Relaxed surfaces of LuAs4Zn3CaCu (P3m1)

Miller indices refer to the conventional cell with roughly a = 4.1 Å, c = 13.7 Å. A slab's termination, or an adsorbate's site, needn't be the most stable one. Unless it was free, the lattice is the bulk crystal's, which may come from another functional.

A (0001) slab (4 As, 1 Ca, 1 Cu, 1 Lu and 3 Zn atoms), relaxed in r2SCAN with the first 4 atoms held:
10
Lattice="4.0993 0 0 -2.0497 3.5501 0 0 0 27.096" pbc="T T F"
As 0 2.367 11.642
Zn 2.05 1.183 12.496
Zn 0 2.367 14.305
As 2.05 1.183 15.039
Cu 0 2.367 8.047
As 2.05 1.183 8.263
Lu 0 0 9.79
Ca 0 0 16.878
As 0 2.367 18.835
Zn 2.05 1.183 19.216

A (11-20) slab (20 As, 5 Ca, 5 Cu, 5 Lu and 15 Zn atoms), relaxed in r2SCAN:
50
Lattice="7.1003 0 0 0 13.6381 0 0 0 23.4387" pbc="T T F"
As 1.249 4.968 7.377
As 5.913 8.847 7.412
As 5.787 1.757 7.511
As 1.226 12.202 7.502
Ca 3.59 7.079 7.652
Zn 0.996 2.587 7.838
Zn 6.084 4.229 7.9
Zn 0.984 9.784 8.006
Cu 6.105 11.228 7.992
Lu 3.534 13.611 7.951
Ca 0.016 7.016 9.489
Zn 4.76 2.563 9.627
Zn 2.276 4.503 9.581
As 4.671 5.178 9.641
Zn 4.877 9.446 9.588
Cu 2.315 11.406 9.641
Lu 7.099 13.599 9.6
As 2.373 1.744 9.722
As 2.446 8.782 9.657
As 4.725 12.058 9.737
As 5.879 1.77 11.719
Zn 1.118 2.634 11.719
Zn 5.887 4.425 11.719
As 1.161 5.14 11.719
Ca 3.565 7.039 11.719
As 5.982 8.726 11.719
Zn 1.207 9.575 11.719
Cu 5.936 11.256 11.719
As 1.149 12.116 11.719
Lu 3.521 13.553 11.719
As 2.373 1.744 13.717
As 4.725 12.058 13.701
Zn 4.76 2.563 13.812
As 4.671 5.178 13.797
As 2.446 8.782 13.782
Cu 2.315 11.406 13.798
Lu 7.099 13.599 13.838
Zn 2.276 4.503 13.858
Ca 0.016 7.016 13.949
Zn 4.877 9.446 13.851
Zn 0.984 9.784 15.433
Cu 6.105 11.228 15.446
Zn 6.084 4.229 15.539
Lu 3.534 13.611 15.487
Zn 0.996 2.587 15.6
Ca 3.59 7.079 15.787
As 5.787 1.757 15.928
As 1.226 12.202 15.936
As 5.913 8.847 16.027
As 1.249 4.968 16.061

A (0001) slab (4 As, 1 Ca, 1 Cu, 1 Lu and 3 Zn atoms), relaxed in r2SCAN with the first 4 atoms held:
10
Lattice="4.0993 0 0 -2.0497 3.5501 0 0 0 27.0685" pbc="T T F"
As 0 2.367 12.02
Zn 2.05 1.183 12.791
Cu 0 2.367 14.573
As 2.05 1.183 15.33
Zn 0 2.367 7.857
As 2.05 1.183 8.241
Ca 0 0 10.202
Lu 0 0 16.752
As 0 2.367 18.757
Zn 2.05 1.183 19.062

A (01-12) slab (16 As, 4 Ca, 4 Cu, 4 Lu and 12 Zn atoms), relaxed in r2SCAN with the first 18 atoms held:
40
Lattice="4.0993 0 0 0 15.3757 0 0 0 26.6339" pbc="T T F"
Zn 2.05 4.445 10.831
As 0 5.642 11.542
As 2.05 13.469 11.469
Ca 2.05 7.886 11.707
Lu 0 15.313 11.843
As 0 9.987 11.948
As 2.05 2.082 12.061
Zn 2.05 11.217 12.642
Zn 0 3.386 12.716
Cu 2.05 13.891 13.918
Zn 0 6.084 13.98
As 0 15.109 14.618
As 2.05 7.281 14.691
Ca 0 9.526 14.856
Lu 2.05 1.577 14.992
As 2.05 11.626 15.097
As 0 3.722 15.21
Zn 0 12.856 15.79
Zn 0 2.763 8.223
As 0 11.883 8.236
As 2.05 4.028 8.337
Cu 2.05 10.658 8.363
Ca 0 6.269 8.574
As 2.05 8.272 8.716
As 0 0.388 8.824
Lu 2.05 13.624 8.782
Zn 0 9.508 9.456
Zn 2.05 1.588 9.612
Cu 0 12.243 10.71
Zn 2.05 5.096 15.959
Cu 0 0.242 17.028
Zn 2.05 8.05 17.015
As 2.05 1.451 17.867
Lu 0 3.302 17.887
As 0 8.954 18.05
Ca 2.05 11.178 17.988
As 0 13.217 18.337
Zn 2.05 14.45 18.27
As 2.05 5.253 18.49
Zn 0 6.606 18.506

A (01-13) slab (16 As, 4 Ca, 4 Cu, 4 Lu and 12 Zn atoms), relaxed in r2SCAN with the first 17 atoms held:
40
Lattice="4.0993 0 0 -2.0497 17.304 0 0 0 25.6806" pbc="T T F"
Ca 0 9.921 10.654
As 2.05 7.684 10.899
Zn 0 13.366 10.966
Cu 0 16.227 11.735
As 0 4.278 12.057
As 0 0.248 12.201
Lu 2.05 2.129 12.234
Zn 2.05 5.679 12.465
Zn 2.05 8.562 13.216
As 0 14.215 13.306
Ca 2.05 12.106 13.452
As 0 9.869 13.697
Zn 2.05 15.551 13.764
Cu 0 1.108 14.533
As 2.05 6.463 14.855
As 2.05 2.433 14.999
Lu 0 4.314 15.032
As 0 9.755 7.63
Ca 2.05 7.716 7.839
As 0 5.468 7.995
Zn 2.05 4.213 8.127
Zn 2.05 10.822 8.31
As 2.05 2.02 9.189
As 0 15.442 9.318
Lu 2.05 17.252 9.534
Cu 2.05 14.288 9.633
Zn 0 3.368 9.746
Zn 0 6.382 10.333
As 2.05 12.025 10.479
Zn 0 7.927 15.352
Zn 0 10.979 15.883
Zn 2.05 0.213 15.981
Ca 0 14.24 16.243
As 2.05 16.323 16.225
As 2.05 12.101 16.685
Cu 2.05 3.642 17.085
Lu 2.05 6.452 17.608
Zn 2.05 9.878 17.593
As 0 8.547 17.798
As 0 4.589 17.852
